Relaxed structures: R-3 Mo3Te4(10-11) on Fm-3m KCl(100)

2 cells of Mo3Te4(10-11) on 5 of KCl(100), with [1-210] along [01-3]; the film is strained by +0.3% and −4.0% in the plane and +0.9% along its normal. The learned potential PET-MAD placed the film on the substrate, for up to three pairs of terminations. DFT then relaxed up to 6 Å on each side of the interface, with the rest of the substrate held and the rest of the film rigid, and the same atoms of each slab alone.

The interface (30 Cl, 30 K, 24 Mo and 32 Te atoms), relaxed in r2SCAN+rVV10:
116
Lattice="4.4126 8.8252 0 -8.8252 4.4126 0 0 0 44.8" pbc="T T F"
Cl -0.002 0.002 6.929
Cl -4.415 4.414 6.929
Cl -0.002 4.414 6.929
Cl -4.415 8.827 6.929
Cl -0.002 8.827 6.929
K -2.207 2.208 6.955
K -6.62 6.621 6.955
K -2.207 6.621 6.955
K 2.205 6.621 6.955
K -2.207 11.033 6.955
Cl -2.204 2.209 10.047
K -8.818 4.418 10.047
K -4.405 4.418 10.047
K 0.007 4.418 10.047
Cl -6.617 6.622 10.047
Cl -2.204 6.622 10.047
Cl 2.209 6.622 10.047
K -4.405 8.83 10.047
K 0.007 8.83 10.047
Cl -2.204 11.035 10.047
Cl 0 0 13.171
K -2.206 2.206 13.171
Cl -4.413 4.413 13.171
Cl 0 4.413 13.171
K -6.619 6.619 13.171
K -2.206 6.619 13.171
K 2.206 6.619 13.171
Cl -4.413 8.825 13.171
Cl 0 8.825 13.171
K -2.206 11.031 13.171
K 0 0 16.292
Cl -2.206 2.206 16.292
K -4.413 4.413 16.292
K 0 4.413 16.292
Cl -6.619 6.619 16.292
Cl -2.206 6.619 16.292
Cl 2.206 6.619 16.292
K -4.413 8.825 16.292
K 0 8.825 16.292
Cl -2.206 11.031 16.292
K -2.224 2.191 19.34
K -6.658 6.621 19.428
K -2.185 6.617 19.389
K 2.199 6.604 19.376
Cl -4.389 8.783 19.416
Cl -0.029 8.798 19.45
K -2.187 11.037 19.397
Cl -4.414 13.216 19.362
Cl -0.033 4.428 19.458
Cl -4.393 4.464 19.459
Cl -2.17 2.224 22.3
Cl 2.114 6.6 22.383
Cl -2.193 10.982 22.432
Cl -6.626 6.571 22.514
K -4.455 8.805 22.503
K 4.373 8.77 22.453
K -4.481 4.372 22.613
K 0.04 4.369 22.685
K 0.083 8.911 22.686
Cl -2.076 6.814 23.497
Te -4.604 10.717 25.371
Te -2.392 3.869 25.47
Te 2.055 9.445 25.904
Te -4.676 7.274 26.033
Mo -2.081 6.541 26.147
Te -5.992 3.808 26.273
Mo -8.626 4.389 26.305
Te 0.63 6.038 26.267
Te 0.828 2.51 27.038
Te -1.424 9.095 26.953
Mo -3.814 5.086 27.487
Mo 2.802 7.304 27.525
Mo -1.167 4.454 27.782
Mo -3.383 11.06 27.777
Mo -3.304 7.572 28.341
Mo -1.113 0.95 28.368
Mo -0.688 6.954 28.549
Mo -7.298 4.738 28.605
Te -3.1 2.9 29.012
Te -5.295 9.522 29.018
Te -5.11 5.998 29.787
Te 1.491 8.225 29.801
Mo -2.459 5.462 29.87
Mo -4.684 12.075 29.908
Te 0.182 4.841 30.102
Te -2.042 11.427 30.118
Te 0.146 1.458 30.747
Te -2.061 8.077 30.747
Te -2.722 4.31 32.455
Te -4.928 10.929 32.455
Te -5 7.523 33.108
Te 1.618 9.729 33.108
Mo -0.151 0.306 33.323
Mo -2.357 6.925 33.323
Te -6.33 4.145 33.406
Te 0.289 6.351 33.406
Te 0.504 2.82 34.275
Te -1.702 9.439 34.275
Mo -4.134 5.404 34.604
Mo 2.485 7.61 34.604
Mo -1.477 4.766 34.848
Mo -3.683 11.385 34.848
Mo -1.447 1.235 35.462
Mo -3.654 7.853 35.462
Mo -7.658 5.013 35.738
Mo -1.039 7.22 35.738
Te -3.442 3.161 36.093
Te -5.648 9.78 36.093
Mo -2.781 5.682 36.929
Mo 3.838 7.888 36.929
Te -5.451 6.255 36.986
Te 1.168 8.461 36.986
Te -0.19 5.049 37.263
Te -2.396 11.668 37.263
Te -0.252 1.578 37.907
Te -2.458 8.197 37.907

The strained slab of R-3 Mo3Te4(10-11) alone (24 Mo and 32 Te atoms), relaxed in r2SCAN+rVV10:
56
Lattice="4.4126 8.8252 0 -8.8252 4.4126 0 0 0 25.6" pbc="T T F"
Te -2.429 4.037 6.529
Te -4.635 10.656 6.529
Te -4.618 7.229 7.124
Te 2 9.435 7.124
Te -6.017 3.809 7.466
Mo -8.676 4.347 7.461
Te 0.601 6.015 7.466
Mo -2.057 6.554 7.461
Te 0.777 2.481 8.214
Te -1.429 9.1 8.214
Mo -3.844 5.075 8.697
Mo 2.775 7.282 8.697
Mo -1.219 4.414 8.953
Mo -3.425 11.033 8.953
Mo -1.147 0.93 9.544
Mo -3.353 7.549 9.544
Mo -7.332 4.713 9.78
Mo -0.713 6.919 9.78
Te -3.13 2.873 10.18
Te -5.337 9.492 10.18
Te -5.153 5.984 10.984
Te 1.466 8.191 10.984
Mo -2.505 5.424 11.085
Mo -4.711 12.043 11.085
Te 0.137 4.792 11.287
Te -2.069 11.411 11.287
Te 0.098 1.419 11.936
Te -2.108 8.038 11.936
Te -2.769 4.271 13.644
Te -4.975 10.89 13.644
Te -5.048 7.484 14.297
Te 1.571 9.69 14.297
Mo -0.199 0.267 14.512
Mo -2.405 6.886 14.512
Te -6.377 4.106 14.595
Te 0.242 6.312 14.595
Te 0.457 2.781 15.464
Te -1.749 9.4 15.464
Mo -4.182 5.365 15.793
Mo 2.437 7.571 15.793
Mo -1.524 4.728 16.037
Mo -3.731 11.346 16.037
Mo -1.495 1.196 16.651
Mo -3.701 7.815 16.651
Mo -7.705 4.974 16.927
Mo -1.087 7.181 16.927
Te -3.489 3.122 17.282
Te -5.696 9.741 17.282
Mo -2.828 5.643 18.118
Mo 3.791 7.849 18.118
Te -5.499 6.216 18.175
Te 1.12 8.422 18.175
Te -0.237 5.01 18.453
Te -2.443 11.629 18.453
Te -0.299 1.539 19.096
Te -2.506 8.158 19.096
